Relaxed point defects in BSe (R3m)

Each is one defect in a periodic cell, named by the atoms that it adds and removes. Nearby atoms may have rearranged, and its site needn't be the most stable one. Unless it was free, the lattice is the bulk crystal's, which may come from another functional.

One interstitial Se atom (B24Se25, charge -4), loosely relaxed in r2SCAN+rVV10:
49
Lattice="-4.856 -8.4109 0 -6.4747 -1.8691 7.1761 -6.4747 1.8691 -7.1761" pbc="T T T"
B -11.304 -6.452 -7.107
B -9.706 -3.686 -7.132
B -8.026 -0.956 -5.463
B -11.311 -6.45 -5.412
B -9.703 -3.681 -5.43
Se -11.367 -4.567 -4.501
Se -8.054 -4.634 -4.522
Se -6.423 -1.869 -4.484
Se -9.718 -1.818 -4.548
Se -8.039 0.891 -4.519
Se -4.862 1.07 -4.449
Se -9.488 -3.377 -1.651
Se -11.356 -6.677 -1.021
Se -8.033 -6.638 -0.994
Se -14.539 -6.495 -0.883
Se -4.88 -6.451 -0.879
Se -12.863 -3.728 -0.923
Se -6.534 -3.692 -0.877
Se -3.222 -3.733 -0.926
Se -4.848 -0.956 -0.899
Se -1.511 -0.955 -0.888
Se -8.077 -0.908 -0.891
Se -11.34 -0.803 -0.927
B -14.544 -8.37 0.031
B -9.712 -6.272 0.045
B -12.821 -5.601 0.028
B -6.539 -5.552 0.024
B -14.479 -2.82 0.013
B -8.309 -2.771 -0.026
B -4.859 -2.816 -0.003
B -6.5 -0.019 0.029
B -3.154 -0.049 0.001
B -11.762 -2.427 0.128
Se -9.977 -4.582 0.891
B -8.019 -8.458 1.722
B -14.541 -8.368 1.737
B -11.358 -8.433 1.722
B -9.718 -6.272 1.727
B -12.829 -5.609 1.735
B -6.539 -5.551 1.728
B -4.864 -2.81 1.683
B -11.746 -2.44 1.688
B -8.312 -2.775 1.776
Se -6.539 -3.686 2.607
Se -4.841 -0.966 2.621
Se -8.068 -0.918 2.648
Se -8.027 -6.644 2.74
Se -11.364 -6.686 2.787
Se -9.538 -3.35 3.407

B in place of one Se atom (B25Se23, charge -1), loosely relaxed in r2SCAN+rVV10:
48
Lattice="-4.856 -8.4109 0 -6.4747 -1.8691 7.1761 -6.4747 1.8691 -7.1761" pbc="T T T"
B -11.327 -6.54 -7.173
B -11.327 -6.538 -5.465
B -9.707 -3.738 -5.465
B -8.083 -0.934 -5.46
Se -11.327 -4.678 -4.518
Se -8.086 -4.676 -4.522
Se -9.707 -1.87 -4.53
Se -6.461 -1.868 -4.516
Se -8.078 0.932 -4.515
Se -4.852 0.938 -4.514
Se -14.511 -6.546 -0.91
Se -8.133 -6.546 -0.909
Se -4.851 -6.543 -0.928
Se -12.912 -3.778 -0.911
Se -9.735 -3.771 -0.923
Se -6.477 -3.735 -0.932
Se -3.224 -3.735 -0.93
Se -11.321 -0.937 -0.923
Se -8.071 -0.902 -0.913
Se -4.874 -0.894 -0.914
Se -1.608 -0.944 -0.93
B -11.32 -6.545 -0.272
B -14.558 -8.403 0.005
B -8.099 -8.408 0.005
B -11.337 -8.237 0.008
B -12.793 -5.689 0.012
B -9.863 -5.68 0.009
B -16.16 -5.609 0.002
B -6.499 -5.607 0.003
B -14.543 -2.819 0.007
B -11.326 -2.806 0.007
B -8.109 -2.796 -0.001
B -4.862 -2.778 -0.001
B -14.564 -8.41 1.716
B -11.332 -8.387 1.731
B -8.089 -8.409 1.718
B -12.925 -5.615 1.735
B -9.727 -5.607 1.73
B -6.478 -5.606 1.711
B -11.325 -2.798 1.72
B -8.095 -2.801 1.707
B -4.856 -2.796 1.706
Se -6.468 -3.74 2.649
Se -8.089 -6.545 2.658
Se -9.705 -3.737 2.663
Se -8.088 -0.942 2.658
Se -4.848 -0.936 2.654
Se -11.318 -6.542 2.767

Se in place of one B atom (B23Se25, charge +1), loosely relaxed in r2SCAN+rVV10:
48
Lattice="-4.856 -8.4109 0 -6.4747 -1.8691 7.1761 -6.4747 1.8691 -7.1761" pbc="T T T"
B -8.081 -0.9 -7.06
Se -11.469 -6.555 -5.626
B -9.719 -3.755 -5.487
B -8.143 -0.928 -5.327
Se -8.094 -4.683 -4.533
Se -11.278 -4.483 -4.453
Se -9.743 -1.942 -4.48
Se -6.466 -1.866 -4.478
Se -4.739 0.894 -4.5
Se -8.541 0.618 -4.04
Se -11.209 -0.991 -1.072
Se -1.625 -0.949 -0.958
Se -8.076 -6.574 -0.852
Se -14.543 -6.521 -0.935
Se -11.312 -6.529 -0.91
Se -9.687 -3.768 -0.91
Se -12.954 -3.721 -0.872
Se -6.459 -3.735 -0.904
Se -3.206 -3.694 -0.872
Se -8.043 -0.95 -0.932
Se -4.818 -0.925 -0.854
B -11.33 -8.39 0.024
B -12.935 -5.594 0.034
B -6.465 -5.602 0.023
B -11.312 -2.809 0.005
B -8.088 -2.803 0.023
B -9.675 0.008 -0.04
B -8.049 -8.425 0.128
B -9.7 -5.618 0.054
B -4.854 -2.796 0.058
B -14.547 -8.399 1.674
B -11.364 -8.385 1.724
B -12.939 -5.595 1.742
B -6.483 -5.579 1.739
B -11.319 -2.822 1.718
B -8.113 -2.801 1.727
B -9.701 -5.628 1.761
B -4.875 -2.802 1.768
B -8.089 -8.47 1.863
Se -8.063 -6.555 2.722
Se -11.335 -6.549 2.683
Se -9.704 -3.75 2.677
Se -6.5 -3.727 2.676
Se -8.116 -0.937 2.657
Se -4.947 -0.923 2.688
Se -11.304 -8.309 6.115
B -6.348 -1.824 6.749
B -9.695 -7.455 7.16

Se in place of one B atom (B23Se25, charge +3), loosely relaxed in r2SCAN+rVV10:
48
Lattice="-4.856 -8.4109 0 -6.4747 -1.8691 7.1761 -6.4747 1.8691 -7.1761" pbc="T T T"
B -8.109 -0.965 -7.168
B -8.086 -0.948 -5.452
B -9.694 -3.742 -5.45
B -11.327 -6.543 -5.017
Se -8.083 -4.671 -4.512
Se -11.33 -4.619 -4.454
Se -9.707 -1.877 -4.526
Se -6.468 -1.869 -4.517
Se -8.145 0.901 -4.459
Se -4.787 0.899 -4.452
Se -14.563 -6.543 -0.952
Se -4.889 -6.334 -1.028
Se -12.943 -3.719 -0.958
Se -11.059 -1.066 -1.042
Se -1.855 -1.017 -1.033
Se -11.335 -6.535 -0.931
Se -8.108 -6.544 -0.932
Se -9.675 -3.777 -0.93
Se -6.473 -3.738 -0.919
Se -3.249 -3.741 -0.935
Se -8.041 -0.958 -0.935
Se -4.883 -0.947 -0.927
B -14.5 -8.385 0.029
B -11.332 -8.373 0.039
B -8.157 -8.375 0.047
B -16.156 -5.587 0.014
B -12.951 -5.588 0.006
B -9.727 -5.624 0.032
B -6.536 -5.577 0.045
B -11.297 -2.852 0.017
B -8.105 -2.806 0.031
B -4.867 -2.805 0.031
Se -12.92 -0.03 0.007
B -14.542 -8.395 1.739
B -11.335 -8.396 1.744
B -12.952 -5.596 1.718
B -9.724 -5.611 1.742
B -11.326 -2.818 1.729
B -8.095 -2.803 1.738
B -4.865 -2.801 1.737
B -8.122 -8.391 1.755
B -6.509 -5.604 1.755
Se -11.341 -6.537 2.672
Se -8.107 -6.543 2.693
Se -9.706 -3.746 2.665
Se -6.477 -3.737 2.677
Se -8.083 -0.941 2.673
Se -4.865 -0.94 2.676

Se in place of one B atom (B23Se25, charge -1), loosely relaxed in r2SCAN+rVV10:
48
Lattice="-4.856 -8.4109 0 -6.4747 -1.8691 7.1761 -6.4747 1.8691 -7.1761" pbc="T T T"
B -9.757 -3.766 -7.047
Se -11.538 -6.214 -5.818
B -8.051 -0.909 -5.508
B -9.768 -3.684 -5.312
Se -8.13 -4.698 -4.471
Se -6.467 -1.893 -4.534
Se -9.635 -1.782 -4.513
Se -8.085 0.863 -4.544
Se -4.587 0.702 -4.214
Se -11.314 -4.105 -4.014
Se -11.269 -1.036 -1.046
Se -11.329 -6.566 -0.909
Se -8.046 -6.559 -0.88
Se -12.945 -3.789 -0.893
Se -9.689 -3.776 -0.888
Se -3.263 -3.793 -0.869
Se -6.472 -3.738 -0.872
Se -4.886 -0.961 -0.92
Se -8.12 -0.927 -0.888
Se -14.608 -6.572 -0.825
B -11.336 -8.413 0.034
B -9.687 -5.655 0.036
B -11.326 -2.831 0.048
B -8.111 -2.791 0.043
B -3.231 -0.036 -0.013
B -12.958 -5.648 0.061
B -6.426 -5.623 0.099
B -4.865 -2.8 0.059
B -9.78 -0.03 0.085
B -8.071 -8.454 1.705
B -11.323 -8.404 1.732
B -9.654 -5.675 1.735
B -8.119 -2.753 1.741
B -14.64 -8.457 1.805
B -12.962 -5.641 1.764
B -6.394 -5.567 1.835
B -11.284 -2.821 1.775
B -4.857 -2.778 1.768
Se -11.308 -6.559 2.672
Se -8.036 -6.599 2.665
Se -9.683 -3.826 2.651
Se -6.534 -3.646 2.678
Se -8.08 -0.897 2.657
Se -4.847 -0.923 2.665
Se -8.228 -2.917 6.013
Se -11.32 -8.351 6.119
B -6.56 -1.969 6.66
B -8.095 -4.689 7.146

Se in place of one B atom (B23Se25, charge -3), loosely relaxed in r2SCAN+rVV10:
48
Lattice="-4.856 -8.4109 0 -6.4747 -1.8691 7.1761 -6.4747 1.8691 -7.1761" pbc="T T T"
B -8.078 -0.85 -7.105
Se -11.294 -6.426 -5.934
B -9.833 -3.753 -5.379
B -8.107 -0.833 -5.391
Se -8.158 -4.708 -4.518
Se -9.665 -1.872 -4.537
Se -6.479 -1.863 -4.523
Se -11.356 -4.229 -4.074
Se -8.373 0.748 -4.125
Se -4.519 0.681 -4.143
Se -11.207 -1.043 -1.162
Se -8.046 -6.57 -0.86
Se -11.34 -6.536 -0.926
Se -9.691 -3.774 -0.894
Se -6.474 -3.73 -0.871
Se -8.095 -0.94 -0.901
Se -4.853 -0.943 -0.882
Se -14.617 -6.557 -0.841
Se -12.965 -3.736 -0.848
Se -3.233 -3.734 -0.85
B -11.337 -8.389 0.019
B -9.691 -5.652 0.034
B -11.327 -2.78 0.049
B -8.109 -2.786 0.046
B -12.976 -5.617 0.059
B -6.404 -5.642 0.07
B -3.325 -5.649 0.082
B -4.859 -2.794 0.067
B -9.788 -0.032 0.054
B -3.16 -0.037 0.06
B -11.339 -8.393 1.704
B -9.665 -5.677 1.726
B -8.116 -2.758 1.741
B -14.648 -8.473 1.778
B -8.002 -8.481 1.788
B -12.986 -5.617 1.759
B -6.39 -5.624 1.799
B -11.292 -2.789 1.784
B -4.857 -2.789 1.78
Se -8.046 -6.591 2.65
Se -9.691 -3.823 2.648
Se -8.074 -0.901 2.632
Se -4.884 -0.905 2.647
Se -11.33 -6.553 2.65
Se -6.527 -3.686 2.666
Se -11.332 -8.241 5.987
Se -8.196 -2.879 6.015
B -6.464 -1.86 6.569

Se in place of one B atom (B23Se25, charge +2, atomic moments summing to 0.7 μB), loosely relaxed in r2SCAN+rVV10:
48
Lattice="-4.856 -8.4109 0 -6.4747 -1.8691 7.1761 -6.4747 1.8691 -7.1761" pbc="T T T"
Se -11.293 -6.546 -7.107
B -8.094 -0.947 -7.125
B -9.721 -3.753 -5.497
B -8.095 -0.957 -5.415
B -11.328 -6.621 -5.046
Se -11.333 -4.654 -4.485
Se -8.105 -4.674 -4.531
Se -9.728 -1.904 -4.528
Se -6.473 -1.893 -4.497
Se -8.158 0.878 -4.409
Se -4.78 0.871 -4.411
Se -4.872 -6.108 -1.213
Se -11.12 -1.094 -0.987
Se -1.779 -1.035 -0.98
Se -14.587 -6.55 -0.949
Se -8.084 -6.553 -0.941
Se -11.333 -6.538 -0.925
Se -9.68 -3.779 -0.912
Se -12.947 -3.735 -0.918
Se -6.515 -3.674 -0.917
Se -3.223 -3.69 -0.926
Se -8.069 -0.929 -0.911
Se -4.876 -0.925 -0.916
B -14.528 -8.394 0.037
B -11.334 -8.379 0.037
B -8.131 -8.389 0.043
B -12.964 -5.607 0.007
B -9.704 -5.634 0.021
B -3.253 -5.557 -0.038
B -6.49 -5.548 -0.022
B -8.116 -2.776 0.046
B -4.872 -2.781 0.021
B -11.297 -2.882 0.051
B -14.555 -8.411 1.749
B -11.334 -8.401 1.743
B -12.959 -5.612 1.717
B -9.709 -5.622 1.729
B -6.482 -5.611 1.694
B -8.102 -2.801 1.75
B -4.864 -2.799 1.727
B -8.107 -8.407 1.753
B -11.319 -2.842 1.762
Se -11.334 -6.539 2.658
Se -8.082 -6.547 2.66
Se -9.696 -3.771 2.684
Se -6.468 -3.753 2.658
Se -8.08 -0.939 2.686
Se -4.863 -0.943 2.677

Se in place of one B atom (B23Se25, charge -2, atomic moments summing to 0.6 μB), loosely relaxed in r2SCAN+rVV10:
48
Lattice="-4.856 -8.4109 0 -6.4747 -1.8691 7.1761 -6.4747 1.8691 -7.1761" pbc="T T T"
B -9.791 -3.775 -7.076
B -8.085 -0.902 -7.15
Se -11.396 -6.266 -5.872
B -8.084 -0.872 -5.444
B -9.813 -3.723 -5.349
Se -8.151 -4.708 -4.502
Se -6.475 -1.882 -4.528
Se -9.646 -1.835 -4.531
Se -8.222 0.811 -4.322
Se -4.557 0.689 -4.19
Se -11.34 -4.151 -4.026
Se -11.241 -1.043 -1.102
Se -11.336 -6.555 -0.915
Se -8.044 -6.566 -0.868
Se -12.958 -3.767 -0.872
Se -9.692 -3.776 -0.89
Se -3.24 -3.756 -0.856
Se -6.471 -3.731 -0.871
Se -8.106 -0.935 -0.896
Se -4.864 -0.95 -0.899
Se -14.617 -6.567 -0.836
B -11.335 -8.405 0.028
B -9.689 -5.657 0.035
B -11.328 -2.812 0.045
B -8.108 -2.792 0.044
B -3.194 -0.035 0.029
B -12.97 -5.637 0.058
B -6.408 -5.637 0.083
B -4.859 -2.796 0.064
B -9.783 -0.036 0.063
B -8.031 -8.466 1.749
B -11.333 -8.402 1.722
B -9.66 -5.679 1.731
B -8.118 -2.758 1.741
B -14.644 -8.469 1.784
B -12.979 -5.632 1.76
B -6.387 -5.602 1.817
B -11.291 -2.811 1.775
B -4.852 -2.782 1.776
Se -9.691 -3.824 2.646
Se -8.083 -0.902 2.646
Se -11.323 -6.555 2.661
Se -8.039 -6.594 2.656
Se -6.529 -3.662 2.671
Se -4.864 -0.913 2.656
Se -11.33 -8.298 6.033
Se -8.208 -2.898 6.026
B -6.509 -1.906 6.615

One interstitial Se atom (B48Se49, charge +4), loosely relaxed in r2SCAN+rVV10:
97
Lattice="-3.2374 9.3455 7.1761 9.7121 1.8691 -7.1761 -4.856 10.28 -7.1761" pbc="T T T"
B 4.854 12.164 -14.265
B 4.858 12.157 -12.533
Se 3.234 11.236 -11.598
Se -0.018 9.397 -8.165
Se 3.252 9.389 -8.164
Se 4.902 6.541 -8.127
Se 6.488 9.354 -8.084
Se 1.603 12.183 -8.094
Se 4.859 12.175 -8.109
Se 3.214 14.975 -8.088
Se -1.644 12.183 -8.032
Se -0.026 14.971 -8.008
Se 1.601 17.778 -8.037
B 3.275 7.509 -7.284
B 4.863 4.684 -7.155
B -1.632 10.3 -7.174
B 1.617 10.297 -7.222
B 4.861 10.307 -7.196
B 3.234 13.102 -7.179
B 8.092 4.676 -7.077
B 6.489 7.486 -7.136
B -0.005 13.09 -7.122
B 1.613 15.903 -7.118
B -3.241 13.067 -7.031
B -1.619 15.832 -6.996
B 0.07 18.744 -7.039
B -0.089 7.551 -5.598
B 3.332 7.559 -5.569
B -1.625 10.297 -5.454
B 1.619 10.301 -5.498
B 4.862 10.311 -5.477
B 4.85 4.697 -5.432
B 6.478 7.495 -5.415
B 0.003 13.085 -5.39
B 3.238 13.099 -5.449
B 1.62 15.895 -5.386
B 6.466 1.893 -5.336
B 8.086 4.686 -5.35
B -3.239 13.072 -5.308
B -1.621 15.875 -5.278
B 0.001 18.705 -5.313
Se 1.608 6.573 -4.923
Se -1.594 6.56 -4.555
Se -0.004 9.36 -4.579
Se 3.239 9.374 -4.571
Se 3.218 3.783 -4.496
Se 4.828 6.578 -4.521
Se -3.218 9.351 -4.486
Se 6.447 9.368 -4.503
Se -1.602 12.129 -4.462
Se 1.633 12.142 -4.521
Se 4.852 12.169 -4.53
Se 3.259 14.967 -4.516
Se 1.644 17.766 -4.465
Se 6.446 3.775 -4.446
Se -4.873 12.148 -4.416
Se -3.245 14.936 -4.358
Se 0.025 14.942 -4.433
Se -1.61 17.763 -4.354
Se 1.569 7.18 -2.646
Se -3.244 13.09 -0.961
Se -4.894 15.9 -0.983
Se -1.606 15.895 -1.005
Se -1.602 10.298 -0.888
Se 0.032 13.066 -0.926
Se 3.254 13.078 -0.85
Se -6.502 18.716 -0.89
Se 0.001 1.884 -0.813
Se 1.619 4.642 -0.75
Se -1.592 4.676 -0.838
Se 1.635 10.266 -0.807
Se 4.846 10.296 -0.818
Se -0.005 7.468 -0.621
Se 3.266 7.466 -0.613
B -1.61 14.001 -0.067
B -3.272 16.859 -0.123
B -3.241 11.238 -0.003
B -4.858 14.038 -0.028
B -6.474 16.841 0.02
B -1.692 8.471 0.065
B 0.009 11.224 0.068
B 3.239 11.228 0.117
B -0.001 5.544 0.177
B 1.636 8.467 0.238
B -3.243 11.232 1.727
B -1.621 13.937 1.655
B -4.855 14.034 1.695
B -6.471 16.839 1.743
B -1.62 8.425 1.809
B -0.004 11.236 1.793
B -0.007 5.594 1.894
B 1.615 8.444 1.949
Se -3.241 13.114 2.639
Se -1.639 10.311 2.689
Se -1.658 4.685 2.759
Se -0.033 7.492 2.799
Se 1.598 10.34 2.794

One interstitial Se atom (B48Se49, charge +3, atomic moments summing to 0.7 μB), relaxed in r2SCAN+rVV10:
97
Lattice="-3.2374 9.3455 7.1761 9.7121 1.8691 -7.1761 -4.856 10.28 -7.1761" pbc="T T T"
B 4.847 12.166 -14.269
B 4.852 12.16 -12.537
Se 3.232 11.245 -11.589
Se 4.916 6.536 -8.167
Se -0.025 9.405 -8.184
Se 3.252 9.398 -8.2
Se 6.501 9.357 -8.083
Se 1.598 12.186 -8.104
Se 4.859 12.174 -8.121
Se 3.203 14.972 -8.095
Se -1.647 12.189 -8.036
Se -0.033 14.979 -8.01
Se 1.583 17.777 -8.03
B 3.292 7.515 -7.338
B 4.861 4.682 -7.183
B 6.486 7.485 -7.153
B -1.632 10.303 -7.177
B 1.616 10.295 -7.237
B 4.864 10.302 -7.217
B 3.232 13.098 -7.186
B 8.092 4.679 -7.09
B -0.009 13.096 -7.123
B 1.605 15.902 -7.113
B -3.245 13.074 -7.031
B -1.626 15.853 -6.991
B 0.047 18.737 -7.016
B -0.093 7.543 -5.631
B 3.329 7.554 -5.636
B 4.844 4.693 -5.462
B 1.621 10.293 -5.515
B 4.859 10.305 -5.494
B 3.239 13.094 -5.458
B 8.08 4.687 -5.362
B 6.467 7.496 -5.429
B -1.622 10.291 -5.449
B 0.003 13.086 -5.394
B 1.621 15.896 -5.388
B 6.461 1.888 -5.348
B -3.242 13.073 -5.308
B -1.621 15.873 -5.272
B 0.015 18.711 -5.295
Se 1.614 6.563 -5.016
Se -1.589 6.557 -4.568
Se 4.811 6.573 -4.556
Se 0.007 9.341 -4.587
Se 3.24 9.359 -4.608
Se 3.21 3.785 -4.527
Se 6.437 3.774 -4.464
Se -3.221 9.35 -4.49
Se 6.428 9.361 -4.491
Se -1.601 12.128 -4.457
Se 1.633 12.134 -4.529
Se 4.85 12.162 -4.539
Se 3.261 14.96 -4.523
Se -4.878 12.15 -4.42
Se -3.251 14.939 -4.359
Se 0.028 14.937 -4.423
Se -1.614 17.767 -4.362
Se 1.654 17.762 -4.445
Se 1.7 7.07 -2.79
Se -3.256 13.074 -0.985
Se 0.034 13.054 -0.961
Se -4.914 15.895 -0.998
Se -1.613 15.896 -1.045
Se -1.604 10.274 -0.884
Se 3.258 13.075 -0.868
Se -6.506 18.717 -0.89
Se 0.001 1.885 -0.823
Se -1.586 4.679 -0.843
Se 1.629 10.256 -0.822
Se 4.845 10.285 -0.819
Se 1.612 4.653 -0.741
Se -0.021 7.477 -0.669
Se 3.259 7.483 -0.622
B -3.286 16.86 -0.159
B -1.615 13.988 -0.117
B -3.238 11.227 -0.009
B 0.006 11.219 0.049
B -4.865 14.034 -0.042
B -6.488 16.84 0.016
B -1.668 8.448 0.106
B 3.233 11.223 0.098
B -0.006 5.578 0.171
B 1.611 8.444 0.213
B -1.626 13.929 1.604
B -3.244 11.231 1.721
B -4.857 14.032 1.682
B -6.473 16.836 1.742
B -1.645 8.435 1.83
B -0.01 11.233 1.778
B -0.015 5.603 1.891
B 1.605 8.438 1.922
Se -3.241 13.118 2.619
Se -1.669 4.683 2.748
Se -1.644 10.323 2.704
Se -0.039 7.495 2.799
Se 1.594 10.333 2.775
